Relaxed point defects in GeMg11Se8S4 (R-3m)

Each is one defect in a periodic cell, named by the atoms that it adds and removes. Nearby atoms may have rearranged, and its site needn't be the most stable one. Unless it was free, the lattice is the bulk crystal's, which may come from another functional.

One interstitial S atom (Ge3Mg33S13Se24, charge -2), loosely relaxed in r2SCAN:
73
Lattice="-3.8057 -2.1972 -9.4621 7.6113 4.3944 -9.4621 0 -13.1832 0" pbc="T T T"
Mg 3.869 -0.029 -17.466
Mg 3.642 -6.51 -17.417
Se 3.784 -8.818 -15.84
Se 1.847 -5.476 -15.826
Se 3.804 -2.214 -15.789
Se 1.949 1.104 -15.838
Mg 1.913 -9.906 -14.195
Ge 3.818 -6.619 -14.165
Mg 1.886 -3.306 -14.206
Mg 5.688 -3.311 -14.212
Mg 3.835 -0.002 -14.213
Mg 5.712 3.276 -14.104
Se 0.017 -4.503 -12.663
Se 3.873 2.21 -12.665
Se 1.981 -1.146 -12.569
Se 0.009 -10.949 -12.543
Se 1.877 -7.732 -12.53
Se 3.801 -4.383 -12.542
Se 5.692 -1.127 -12.54
Se 5.694 -7.674 -12.41
Mg 0.139 0.017 -11.114
Mg 1.925 -3.42 -10.963
Mg 3.918 0.018 -10.956
Mg -1.986 -9.867 -10.942
Mg 1.992 -9.86 -10.944
Mg -0.002 -6.619 -10.903
Mg 3.807 -6.618 -10.888
Mg -1.865 -3.384 -10.886
Mg 5.702 -3.312 -10.899
Mg 5.724 3.28 -10.87
S 2.431 1.356 -9.662
S 0.077 -2.85 -9.587
S -2.461 -11.75 -9.548
S -0.008 -8.842 -9.458
S 1.946 -5.679 -9.45
S 3.793 -2.209 -9.459
S 7.498 -2.094 -9.454
S 3.897 -8.74 -9.426
S -1.911 -5.654 -9.434
S 5.563 -5.456 -9.429
S -3.774 -2.196 -9.417
S 5.835 1.123 -9.425
S -0.018 -0.016 -8.794
Mg -1.963 -14.249 -7.969
Mg -0.091 -10.975 -8.002
Mg 1.929 -7.767 -8.002
Mg -1.935 -7.748 -8.001
Mg 5.718 -7.656 -7.999
Mg 0.011 -4.573 -7.97
Mg 3.743 -4.426 -8.006
Mg 1.884 -1.183 -8.025
Mg 5.678 -1.06 -8.005
Mg 3.907 2.225 -8
Se -1.905 -9.883 -6.379
Se 1.857 -9.918 -6.394
Se 0.005 -6.667 -6.365
Se -1.914 -3.298 -6.404
Se 1.923 -3.32 -6.395
Se 3.778 -0.057 -6.395
Se 3.798 -6.618 -6.32
Se 0.002 -0.006 -5.755
Ge 3.786 2.157 -4.77
Mg 1.901 -7.736 -4.737
Ge 0.006 -4.386 -4.718
Mg 3.786 -4.438 -4.749
Mg 0.009 -10.985 -4.613
Mg 1.923 -1.117 -4.612
Se -0.068 -8.76 -3.191
Se 1.928 -5.545 -3.075
Se 0.028 -2.245 -2.946
Se 1.941 1.103 -2.912
Mg -0.057 -10.946 -1.428
Mg 0.01 -4.406 -1.433

One interstitial S atom (Ge3Mg33S13Se24, charge -1, atomic moments summing to 0.6 μB), loosely relaxed in r2SCAN:
73
Lattice="-3.8057 -2.1972 -9.4621 7.6113 4.3944 -9.4621 0 -13.1832 0" pbc="T T T"
Mg 3.784 -6.581 -17.461
Mg 3.803 -0.023 -17.478
Se 3.811 -8.833 -15.873
Se 1.887 -5.495 -15.876
Se 1.92 1.089 -15.873
Se 3.808 -2.21 -15.84
Mg 1.885 -9.924 -14.24
Ge 3.839 -6.623 -14.16
Mg 1.924 -3.305 -14.243
Mg 3.783 -0.027 -14.241
Mg 5.593 3.21 -14.148
Ge -0.016 -0.029 -14.021
Se -0.001 -10.965 -12.583
Se 1.881 -7.739 -12.57
Se 0.051 -4.499 -12.645
Se 3.819 -4.378 -12.581
Se 1.94 -1.14 -12.585
Se 5.673 -1.121 -12.57
Se 3.816 2.183 -12.648
Se 5.657 -7.665 -12.39
Mg -1.956 -9.855 -10.998
Mg 1.956 -9.887 -10.987
Mg 1.923 -3.388 -11
Mg 3.852 0.015 -10.988
Mg 0.003 -6.61 -10.947
Mg 3.798 -6.614 -10.899
Mg -1.869 -3.387 -10.934
Mg 5.712 -3.313 -10.947
Mg 5.685 3.262 -10.914
Mg -0.012 -0.027 -10.623
S 2.136 1.211 -9.684
S -2.168 -11.882 -9.637
S 0.064 -2.557 -9.639
S -0.006 -8.782 -9.523
S -1.89 -5.569 -9.455
S 1.933 -5.585 -9.483
S 5.665 -5.473 -9.454
S 3.828 -2.236 -9.522
S 7.565 -2.154 -9.482
S 7.592 4.363 -9.479
S 3.821 -8.802 -9.448
S 5.724 1.089 -9.448
Mg -0.033 -10.836 -8.077
Mg 2.032 -1.228 -8.082
Mg -1.911 -7.704 -8.021
Mg 1.911 -7.73 -8.016
Mg 5.703 -7.712 -8.016
Mg 0.015 -4.447 -8
Mg 3.805 -4.425 -8.021
Mg -2.074 -1.213 -8.049
Mg 5.695 -1.1 -8.016
Mg 3.781 2.163 -7.961
S -0.025 -0.032 -7.873
Se -1.875 -9.881 -6.412
Se 1.843 -9.896 -6.415
Se 0.007 -6.634 -6.413
Se 3.813 -6.614 -6.377
Se -1.921 -3.297 -6.412
Se 1.94 -3.302 -6.414
Se 3.784 -0.077 -6.415
Se 0.037 0.002 -5.364
Mg -1.913 -7.674 -4.784
Mg 1.922 -7.697 -4.78
Mg 3.83 -4.441 -4.785
Mg 0.02 -10.826 -4.65
Ge 0.007 -4.38 -4.698
Mg 2.07 -1.191 -4.65
Se -0.047 -8.724 -3.183
Se 1.943 -5.52 -3.118
Se 0.014 -2.285 -2.929
Se 2 1.136 -2.854
Mg -0.047 -10.942 -1.471
Mg -0.005 -4.419 -1.438

One interstitial Se atom (Ge3Mg33S12Se25, charge -2), relaxed in r2SCAN:
73
Lattice="-3.8057 -2.1972 -9.4621 7.6113 4.3944 -9.4621 0 -13.1832 0" pbc="T T T"
S 3.807 2.182 -18.896
Mg 3.872 -0.033 -17.468
Mg 3.634 -6.507 -17.404
Se 3.762 -8.804 -15.832
Se 1.84 -5.476 -15.828
Se 3.805 -2.209 -15.789
Se 1.939 1.102 -15.842
Mg 1.912 -9.904 -14.198
Mg 1.892 -3.316 -14.213
Mg 5.692 -3.303 -14.214
Mg 3.839 0.004 -14.222
Ge 3.809 -6.614 -14.137
Mg 5.699 3.278 -14.109
Se 0.02 -4.507 -12.678
Se 3.872 2.214 -12.681
Se 0.006 -10.922 -12.561
Se 2.01 -1.165 -12.591
Se 1.873 -7.73 -12.529
Se 3.805 -4.377 -12.545
Se 5.699 -1.134 -12.548
Se 5.679 -7.676 -12.393
Mg 0.164 0.028 -11.205
Mg 1.927 -3.43 -10.97
Mg 3.935 0.009 -10.973
Mg -1.982 -9.862 -10.94
Mg 1.985 -9.856 -10.944
Mg -0.002 -6.605 -10.904
Mg 3.804 -6.617 -10.875
Mg -1.862 -3.39 -10.891
Mg 5.723 -3.328 -10.9
Mg 5.698 3.267 -10.874
S 2.462 1.353 -9.692
S 0.078 -2.878 -9.601
S -2.478 -11.738 -9.548
S -0.007 -8.823 -9.465
S 1.945 -5.688 -9.452
S 3.824 -2.226 -9.482
S 7.498 -2.093 -9.456
S 3.892 -8.739 -9.419
S -1.908 -5.661 -9.429
S 5.557 -5.457 -9.421
S 5.844 1.12 -9.423
Se -0.006 -0.019 -8.77
Mg 1.929 -7.764 -8
Mg -1.943 -7.748 -8.001
Mg 5.707 -7.655 -7.999
Mg 0.013 -4.569 -7.958
Mg 3.738 -4.433 -8.004
Mg 2.001 -1.242 -8.016
Mg 5.691 -1.06 -8.008
Mg 3.905 2.226 -8.013
Mg -2.06 -14.305 -7.949
Mg -0.122 -10.876 -7.946
Se -1.933 -9.87 -6.357
Se 1.867 -9.913 -6.384
Se 0.001 -6.668 -6.373
Se -1.906 -3.309 -6.4
Se 1.92 -3.326 -6.385
Se 3.79 -0.044 -6.39
Se 3.797 -6.619 -6.317
Se -0.002 -13.177 -5.73
Mg 3.788 -4.437 -4.752
Ge 3.785 2.163 -4.79
Mg 1.892 -7.723 -4.743
Ge 0.011 -4.385 -4.694
Mg 0.008 -10.972 -4.584
Mg 1.927 -1.115 -4.611
Se -0.064 -8.744 -3.194
Se 1.93 -5.544 -3.081
Se 0.026 -2.248 -2.942
Se 1.933 1.097 -2.909
Mg -0.063 -10.95 -1.419
Mg 0.017 -4.407 -1.422

One interstitial Se atom (Ge3Mg33S12Se25, charge -1, atomic moments summing to 0.6 μB), loosely relaxed in r2SCAN:
73
Lattice="-3.8057 -2.1972 -9.4621 7.6113 4.3944 -9.4621 0 -13.1832 0" pbc="T T T"
Mg 3.781 -6.58 -17.459
Mg 3.792 -0.028 -17.484
Se 3.79 -8.836 -15.871
Se 1.894 -5.494 -15.88
Se 1.915 1.085 -15.879
Se 3.807 -2.209 -15.843
Mg 1.927 -3.306 -14.25
Mg 1.878 -9.929 -14.245
Mg 3.78 -0.026 -14.248
Mg 5.577 3.202 -14.168
Ge 3.837 -6.621 -14.135
Ge -0.019 -0.029 -14.013
Se 0.059 -4.506 -12.651
Se 3.818 2.185 -12.656
Se -0.001 -10.957 -12.586
Se 1.878 -7.74 -12.571
Se 3.82 -4.372 -12.584
Se 1.95 -1.144 -12.589
Se 5.672 -1.125 -12.573
Se 5.64 -7.654 -12.373
Mg 1.961 -9.886 -10.994
Mg -1.96 -9.85 -11.003
Mg 1.929 -3.399 -11.005
Mg 3.86 0.02 -10.995
Mg 0.005 -6.594 -10.947
Mg 3.795 -6.615 -10.884
Mg -1.854 -3.391 -10.938
Mg 5.726 -3.32 -10.947
Mg 5.674 3.255 -10.924
Mg 0.012 -0.025 -10.652
S 2.152 1.217 -9.699
S -2.184 -11.858 -9.64
S 0.085 -2.581 -9.646
S -0.005 -8.761 -9.54
S -1.89 -5.569 -9.453
S 1.942 -5.588 -9.48
S 5.664 -5.476 -9.452
S 3.847 -2.246 -9.54
S 7.569 -2.146 -9.482
S 7.571 4.352 -9.495
S 3.814 -8.807 -9.449
S 5.717 1.086 -9.446
Mg -0.053 -10.755 -8.082
Mg 2.096 -1.288 -8.085
Mg -1.91 -7.692 -8.02
Mg 1.913 -7.726 -8.019
Mg 5.689 -7.719 -8.022
Mg 0.015 -4.445 -7.997
Mg 3.816 -4.429 -8.021
Mg -2.159 -1.247 -8.042
Mg 5.701 -1.101 -8.02
Mg 3.777 2.161 -7.965
Se -0.026 -0.037 -7.829
Se -1.888 -9.865 -6.409
Se 1.844 -9.892 -6.419
Se 0.012 -6.628 -6.418
Se 3.811 -6.613 -6.38
Se -1.932 -3.306 -6.415
Se 1.946 -3.322 -6.408
Se 3.79 -0.075 -6.418
Se 0.043 0.005 -5.261
Mg -1.912 -7.665 -4.789
Mg 1.923 -7.695 -4.787
Mg 3.839 -4.445 -4.79
Mg 0.009 -10.796 -4.669
Ge 0.005 -4.376 -4.672
Mg 2.09 -1.213 -4.666
Se -0.049 -8.713 -3.187
Se 1.945 -5.522 -3.122
Se 0.018 -2.303 -2.91
Se 2.013 1.142 -2.827
Mg -0.045 -10.928 -1.478
Mg -0.007 -4.42 -1.422

One interstitial Mg atom (Ge3Mg34S12Se24, charge +2), relaxed in r2SCAN:
73
Lattice="-3.8057 -2.1972 -9.4621 7.6113 4.3944 -9.4621 0 -13.1832 0" pbc="T T T"
S 3.781 2.18 -18.891
Mg 3.776 -6.603 -17.451
Mg 3.85 -0.034 -17.464
Se 3.84 -8.815 -15.856
Se 1.865 -5.492 -15.858
Se 3.796 -2.184 -15.819
Se 1.967 1.133 -15.803
Mg 1.973 -9.804 -14.204
Ge 3.732 -6.584 -14.207
Mg 1.921 -3.328 -14.211
Mg 5.675 -3.264 -14.214
Mg 3.915 0.014 -14.204
Mg 5.687 3.28 -14.147
Ge 0.408 0.234 -13.985
Se 0.056 -10.935 -12.558
Se 0.012 -4.417 -12.57
Se 3.785 -4.346 -12.561
Se 1.976 -1.08 -12.559
Se 3.807 2.195 -12.565
Se 1.873 -7.709 -12.54
Se 5.682 -7.726 -12.493
Se 5.68 -1.119 -12.54
Mg 3.791 -6.577 -10.958
Mg -1.951 -9.878 -10.908
Mg 1.96 -9.887 -10.899
Mg -0.013 -6.599 -10.947
Mg -1.93 -3.324 -10.904
Mg 1.89 -3.346 -10.908
Mg 5.697 -3.308 -10.947
Mg -0.024 -0.016 -10.865
Mg 3.837 0.045 -10.899
Mg 5.697 3.286 -10.894
S -1.905 -12.092 -9.466
S -0.017 -8.79 -9.525
S -1.899 -5.502 -9.473
S 1.899 -5.499 -9.479
S 5.706 -5.489 -9.473
S -0.005 -2.2 -9.467
S 3.799 -2.214 -9.524
S 3.818 -8.785 -9.447
S 1.893 1.09 -9.442
S 5.721 1.102 -9.446
Mg -0.052 -10.926 -8.052
Mg 1.902 -7.625 -8.064
Mg 1.931 -1.179 -8.052
Mg 5.767 -1.137 -8.064
Mg -1.915 -7.667 -8.02
Mg 5.704 -7.639 -8.002
Mg -0.023 -4.419 -7.99
Mg 3.822 -4.42 -8.02
Mg -1.935 -1.12 -8.031
Mg 3.872 2.233 -8.011
Se 1.799 -9.758 -6.485
Se 3.868 -0.158 -6.486
Se -1.932 -9.847 -6.443
Se -0.015 -6.63 -6.396
Se 3.815 -6.61 -6.357
Se -1.906 -3.258 -6.394
Se 1.926 -3.347 -6.443
Se 0.031 0.015 -6.27
Mg 2.138 1.231 -5.514
Mg 3.819 -4.443 -4.751
Mg 1.887 -7.664 -4.749
Ge -0.027 -4.47 -4.746
Mg -0.381 -10.836 -4.632
Mg 1.845 -1.509 -4.633
Se -0.012 -8.771 -3.108
Se 1.937 -5.54 -3.098
Se -0.041 -2.207 -3.031
Se 1.838 1.058 -3.011
Mg 0.007 -4.418 -1.496
Mg -0.034 -11 -1.442
S -0.005 -6.596 -0.017

One interstitial Mg atom (Ge3Mg34S12Se24, charge +1, atomic moments summing to 0.5 μB), loosely relaxed in r2SCAN:
73
Lattice="-3.8057 -2.1972 -9.4621 7.6113 4.3944 -9.4621 0 -13.1832 0" pbc="T T T"
Mg 3.854 -0.033 -17.519
Mg 3.778 -6.616 -17.439
Se 1.999 1.15 -16.106
Se 3.83 -8.832 -15.855
Se 1.869 -5.497 -15.849
Se 3.784 -2.181 -15.815
Mg 1.946 -9.871 -14.216
Ge 3.737 -6.601 -14.205
Mg 1.894 -3.319 -14.194
Mg 5.665 -3.283 -14.215
Mg 3.845 0.026 -14.215
Mg 5.706 3.29 -14.167
Ge 0.76 0.435 -13.925
Se 1.86 -7.704 -12.564
Se -0.016 -4.425 -12.58
Se 3.775 -4.38 -12.559
Se 5.676 -1.138 -12.565
Se 3.785 2.185 -12.588
Se 5.678 -7.731 -12.509
Se -0.04 -10.878 -12.438
Se 1.98 -1.192 -12.438
Mg -0.024 -6.613 -10.958
Mg 3.774 -6.6 -10.973
Mg 5.681 -3.312 -10.957
Mg -1.971 -9.87 -10.885
Mg 1.913 -9.877 -10.916
Mg 1.886 -3.368 -10.885
Mg -1.927 -3.328 -10.914
Mg -0.05 -0.031 -10.908
Mg 3.824 0 -10.917
Mg 5.696 3.284 -10.907
S -0.034 -8.751 -9.492
S 3.779 -8.78 -9.506
S -1.904 -5.502 -9.476
S 1.893 -5.507 -9.473
S 5.703 -5.495 -9.475
S 3.823 -2.249 -9.493
S 7.597 -2.203 -9.475
S 1.891 1.088 -9.452
S 5.705 1.066 -9.504
S -1.91 -12.094 -9.428
S -0.008 -2.202 -9.43
Mg 5.705 -7.636 -8.055
Mg -0.041 -10.946 -8.041
Mg -1.91 -7.668 -8.008
Mg 1.897 -7.643 -8.05
Mg -0.032 -4.409 -7.977
Mg 3.825 -4.417 -8.009
Mg 1.919 -1.159 -8.04
Mg -1.932 -1.119 -8.02
Mg 5.749 -1.132 -8.049
Mg 3.842 2.215 -8.034
Se 1.776 -9.783 -6.488
Se 3.835 -0.166 -6.487
Se -1.946 -9.848 -6.433
Se -0.017 -6.623 -6.388
Se 3.809 -6.621 -6.354
Se 1.92 -3.36 -6.432
Se -1.927 -3.259 -6.393
Se 0.114 0.064 -6.22
Mg 2.46 1.417 -5.288
Mg 3.799 -4.444 -4.751
Mg -0.333 -10.887 -4.674
Mg 1.882 -7.691 -4.732
Ge -0.044 -4.454 -4.743
Mg 1.824 -1.44 -4.674
Se -0.031 -8.79 -3.118
Se 1.901 -5.53 -3.098
Se -0.044 -2.208 -3.047
Se 1.817 1.046 -2.947
Mg -0.038 -10.995 -1.453
Mg -0.022 -4.421 -1.511
S 0.004 0.001 -0.017

One interstitial Ge atom (Ge4Mg33S12Se24, charge +4), relaxed in r2SCAN:
73
Lattice="-3.8057 -2.1972 -9.4621 7.6113 4.3944 -9.4621 0 -13.1832 0" pbc="T T T"
Mg 3.911 -0.093 -17.505
Mg 3.743 -6.581 -17.441
Se 3.807 -8.795 -15.892
Se 1.811 -5.444 -15.871
Se 1.973 1.136 -15.857
Se 3.772 -2.196 -15.81
Mg 2.019 -9.64 -14.218
Ge 3.742 -6.54 -14.205
Mg 1.915 -3.374 -14.207
Mg 5.683 -3.313 -14.207
Mg 4.081 -0.027 -14.218
Mg 5.685 3.279 -14.205
Ge 0.926 0.532 -13.841
Se 0.083 -10.877 -12.565
Se -0.034 -4.394 -12.604
Se 2.041 -1.086 -12.565
Se 3.798 2.189 -12.61
Se 1.866 -7.673 -12.514
Se 5.661 -7.725 -12.517
Se 3.758 -4.321 -12.54
Se 5.707 -1.144 -12.514
Mg 3.777 -6.56 -10.97
Mg -2.044 -9.881 -10.863
Mg 1.977 -9.852 -10.888
Mg -0.017 -6.625 -10.943
Mg -1.925 -3.464 -10.91
Mg 1.84 -3.425 -10.863
Mg 5.673 -3.298 -10.942
Mg 3.876 0.043 -10.888
Mg 5.703 3.289 -10.925
Mg -0.057 -0.036 -10.814
S -1.954 -12.116 -9.527
S 0.006 -8.855 -9.475
S -1.892 -5.569 -9.475
S 1.879 -5.509 -9.477
S 5.651 -5.451 -9.475
S -0.05 -2.23 -9.527
S 3.754 -2.163 -9.474
S 7.588 -2.214 -9.477
S 1.879 1.082 -9.473
S 7.587 4.378 -9.473
S 3.808 -8.791 -9.42
S 5.71 1.097 -9.42
Mg -0.118 -11.06 -8.062
Mg 1.917 -7.592 -8.089
Mg 1.782 -1.168 -8.062
Mg 5.804 -1.14 -8.089
Mg 3.815 2.2 -8.13
Mg -1.915 -7.722 -8.01
Mg 5.684 -7.557 -8.042
Mg -0.019 -4.459 -7.979
Mg 3.775 -4.394 -8.01
Mg -1.945 -1.126 -8.023
Se -1.95 -9.875 -6.438
Se 1.716 -9.936 -6.381
Se -0.001 -6.7 -6.41
Se -1.905 -3.296 -6.431
Se 1.893 -3.347 -6.438
Se 3.673 -0.143 -6.382
Se 3.792 -6.626 -6.348
Se -0.038 -0.025 -6.336
Ge 2.826 1.628 -5.103
Mg -0.329 -10.992 -4.732
Mg 1.844 -7.645 -4.745
Ge 0.014 -4.481 -4.744
Mg 3.781 -4.412 -4.745
Mg 1.736 -1.386 -4.732
Se -0.014 -8.823 -3.142
Se 1.945 -5.576 -3.079
Se -0.051 -2.226 -3.056
Se 1.786 1.028 -3.083
Mg 0.015 -4.439 -1.509
Mg -0.154 -10.926 -1.448

One interstitial Ge atom (Ge4Mg33S12Se24, charge +2), loosely relaxed in r2SCAN:
73
Lattice="-3.8057 -2.1972 -9.4621 7.6113 4.3944 -9.4621 0 -13.1832 0" pbc="T T T"
Mg 3.805 -6.562 -17.512
Mg 3.807 0.006 -17.537
Se 1.913 -11.936 -15.906
Se 3.802 -8.765 -15.866
Se 1.852 -5.507 -15.925
Se 3.803 -2.255 -15.916
Ge 3.792 0.541 -14.424
Ge 3.803 -6.588 -14.297
Mg 1.597 -3.486 -14.343
Mg 1.84 -9.744 -14.218
Mg 3.803 -1.857 -13.43
Se 0.006 -10.919 -12.578
Se 3.801 -10.863 -12.613
Se 1.875 -7.64 -12.564
Se 5.735 -7.648 -12.569
Se -0.051 -4.403 -12.588
Se 3.807 -4.261 -12.647
Se 1.762 -1.107 -12.4
Se 5.852 -1.1 -12.399
Mg -1.895 -9.845 -10.959
Mg 0.001 -6.574 -10.955
Mg 3.808 -6.588 -10.983
Mg -0.081 -13.115 -10.911
Mg 1.852 -9.823 -10.944
Mg 5.756 -9.82 -10.932
Mg -1.902 -3.25 -10.941
Mg 1.831 -3.298 -10.913
Mg 5.778 -3.3 -10.916
Mg 3.799 0.098 -10.915
S -1.911 -12.046 -9.492
S 1.889 -12.037 -9.495
S -3.769 -8.773 -9.47
S 0.006 -8.755 -9.494
S 3.808 -8.772 -9.5
S -1.891 -5.46 -9.474
S 1.917 -5.468 -9.515
S 5.698 -5.463 -9.521
S 3.799 -2.173 -9.508
S 5.708 1.15 -9.481
S -0.04 -2.185 -9.433
Mg 5.704 -7.587 -8.063
Mg 3.784 -4.374 -8.054
Mg 5.687 -1.102 -8.078
Mg -1.91 -14.189 -8.04
Mg 0.029 -10.968 -8.028
Mg 3.768 -10.978 -8.047
Mg -1.878 -7.695 -8.046
Mg 1.922 -7.667 -8.033
Mg 0.035 -4.394 -8.033
Mg 1.889 -1.078 -8.045
Se 0.009 -13.146 -6.392
Se -1.848 -9.904 -6.449
Se 1.901 -9.844 -6.404
Se 0.029 -6.589 -6.43
Se 3.794 -6.555 -6.406
Se 1.912 -3.258 -6.418
Se -1.931 -3.161 -6.429
Se 3.776 0.001 -6.444
Mg -1.597 -7.883 -4.866
Mg 0.025 -10.993 -4.762
Ge 3.749 -10.95 -4.752
Mg 1.944 -7.655 -4.762
Mg 3.781 -4.401 -4.772
Mg 1.864 -1.07 -4.765
Mg -1.843 -14.148 -4.748
Ge 0.055 -4.355 -4.738
Se 1.871 -12.073 -3.113
Se 0.052 -8.792 -3.128
Se 1.937 -5.473 -3.115
Se 0.002 -2.128 -3.095
Mg 0 -10.966 -1.501
Mg 0.083 -4.329 -1.436
S 0 -13.138 -0.023

One interstitial Ge atom (Ge4Mg33S12Se24, charge +3, atomic moments summing to 0.7 μB), relaxed in r2SCAN:
73
Lattice="-3.8057 -2.1972 -9.4621 7.6113 4.3944 -9.4621 0 -13.1832 0" pbc="T T T"
Mg 3.882 -0.082 -17.489
Mg 3.765 -6.594 -17.444
Se 3.812 -8.815 -15.87
Se 1.844 -5.469 -15.88
Se 3.791 -2.197 -15.823
Se 1.945 1.121 -15.774
Mg 1.998 -9.722 -14.21
Ge 3.739 -6.564 -14.209
Mg 1.919 -3.361 -14.233
Mg 5.685 -3.292 -14.217
Mg 3.998 -0.005 -14.21
Mg 5.692 3.284 -14.182
Ge 0.656 0.376 -13.9
Se 0.061 -10.91 -12.588
Se -0.023 -4.39 -12.615
Se 3.766 -4.329 -12.558
Se 2.002 -1.088 -12.588
Se 3.806 2.194 -12.584
Se 1.866 -7.694 -12.531
Se 5.685 -7.721 -12.515
Se 5.689 -1.132 -12.531
Mg -0.018 -6.61 -10.957
Mg 3.786 -6.571 -10.975
Mg 5.686 -3.306 -10.958
Mg -2.011 -9.889 -10.891
Mg 1.978 -9.869 -10.897
Mg -1.93 -3.407 -10.893
Mg 1.85 -3.392 -10.891
Mg 3.861 0.051 -10.896
Mg 5.706 3.292 -10.914
Mg -0.032 -0.022 -10.776
S -1.936 -12.081 -9.459
S -0.011 -8.83 -9.523
S -1.893 -5.539 -9.484
S 1.887 -5.504 -9.49
S 5.676 -5.466 -9.484
S -0.011 -2.232 -9.458
S 3.767 -2.191 -9.523
S 7.596 -2.21 -9.489
S 1.885 1.086 -9.474
S 3.814 -8.789 -9.437
S 5.716 1.101 -9.438
S 7.55 4.355 -9.392
Mg 1.912 -7.593 -8.097
Mg 5.8 -1.143 -8.096
Mg 3.831 2.209 -8.078
Mg -0.086 -10.988 -8.048
Mg -1.909 -7.702 -8.026
Mg 5.678 -7.588 -8.028
Mg -0.019 -4.433 -7.982
Mg 3.795 -4.399 -8.025
Mg 1.86 -1.177 -8.048
Mg -1.945 -1.125 -8.017
Se 1.771 -9.822 -6.492
Se 3.798 -0.151 -6.491
Se -1.948 -9.853 -6.434
Se -0.007 -6.661 -6.418
Se 3.802 -6.611 -6.362
Se 1.912 -3.355 -6.433
Se -1.919 -3.281 -6.408
Se -0.007 -0.007 -6.311
Ge 2.509 1.446 -5.179
Mg 1.857 -7.648 -4.771
Mg 3.8 -4.421 -4.756
Mg -0.329 -10.946 -4.725
Ge -0.007 -4.473 -4.749
Mg 1.776 -1.408 -4.724
Se -0.005 -8.817 -3.153
Se 1.943 -5.564 -3.096
Se -0.037 -2.208 -3.053
Se 1.853 1.067 -2.789
Mg 0.011 -4.427 -1.514
Mg -0.107 -10.959 -1.43

One interstitial Ge atom (Ge4Mg33S12Se24, charge +1, atomic moments summing to 0.5 μB), loosely relaxed in r2SCAN:
73
Lattice="-3.8057 -2.1972 -9.4621 7.6113 4.3944 -9.4621 0 -13.1832 0" pbc="T T T"
Mg 3.812 -6.565 -17.497
Mg 3.805 -0.043 -17.49
Se 1.78 -11.986 -16.08
Se 3.815 -2.308 -15.996
Se 3.803 -8.779 -15.863
Se 1.857 -5.506 -15.91
Ge 3.753 0.974 -14.505
Ge 3.805 -6.561 -14.269
Mg 1.678 -3.469 -14.286
Mg 1.894 -9.792 -14.219
Mg 3.809 -1.432 -13.701
Se 3.806 -4.21 -12.684
Se 0.033 -10.922 -12.581
Se 1.871 -7.644 -12.576
Se 5.736 -7.649 -12.563
Se -0.045 -4.412 -12.587
Se 5.843 -1.162 -12.405
Se 1.786 -1.15 -12.402
Se 3.825 -10.814 -12.305
Mg -1.895 -9.866 -10.96
Mg -0.007 -6.58 -10.962
Mg 3.798 -6.587 -10.995
Mg -0.056 -13.13 -10.936
Mg 1.854 -9.799 -10.908
Mg 5.765 -9.811 -10.869
Mg -1.902 -3.267 -10.936
Mg 1.862 -3.301 -10.924
Mg 5.756 -3.318 -10.923
Mg 3.81 0.066 -10.917
S -1.904 -12.069 -9.491
S 1.865 -12.066 -9.457
S -3.762 -8.809 -9.484
S 0.003 -8.764 -9.487
S 3.775 -8.709 -9.472
S -1.884 -5.485 -9.499
S 1.917 -5.464 -9.514
S 5.695 -5.467 -9.521
S -0.019 -2.183 -9.466
S 3.8 -2.19 -9.487
S 5.729 1.098 -9.468
Mg 3.737 -11.006 -8.085
Mg -1.867 -7.721 -8.052
Mg 5.673 -7.588 -8.056
Mg 0.045 -4.408 -8.053
Mg 5.683 -1.121 -8.074
Mg -1.888 -14.213 -8.038
Mg 0.019 -10.992 -8.009
Mg 1.935 -7.67 -8.008
Mg 3.789 -4.383 -8.036
Mg 1.878 -1.094 -8.03
Se -1.846 -3.195 -6.534
Se 0.006 -13.158 -6.366
Se -1.846 -9.909 -6.435
Se 1.883 -9.865 -6.393
Se 0.023 -6.611 -6.417
Se 3.79 -6.547 -6.371
Se 1.917 -3.275 -6.411
Se 3.782 -0.027 -6.415
Mg 0.023 -10.996 -4.75
Ge 3.773 -10.973 -4.784
Mg -1.675 -7.864 -4.816
Mg 1.94 -7.679 -4.755
Mg 3.782 -4.399 -4.762
Mg 1.873 -1.088 -4.754
Mg -1.886 -14.183 -4.726
Ge 0.029 -4.364 -4.74
Se 1.88 -12.087 -3.109
Se 0.052 -8.807 -3.126
Se 1.928 -5.494 -3.117
Se -0.009 -2.133 -3.103
Mg 0.007 -10.979 -1.499
Mg 0.059 -4.339 -1.45
S 0.004 -13.141 -0.029
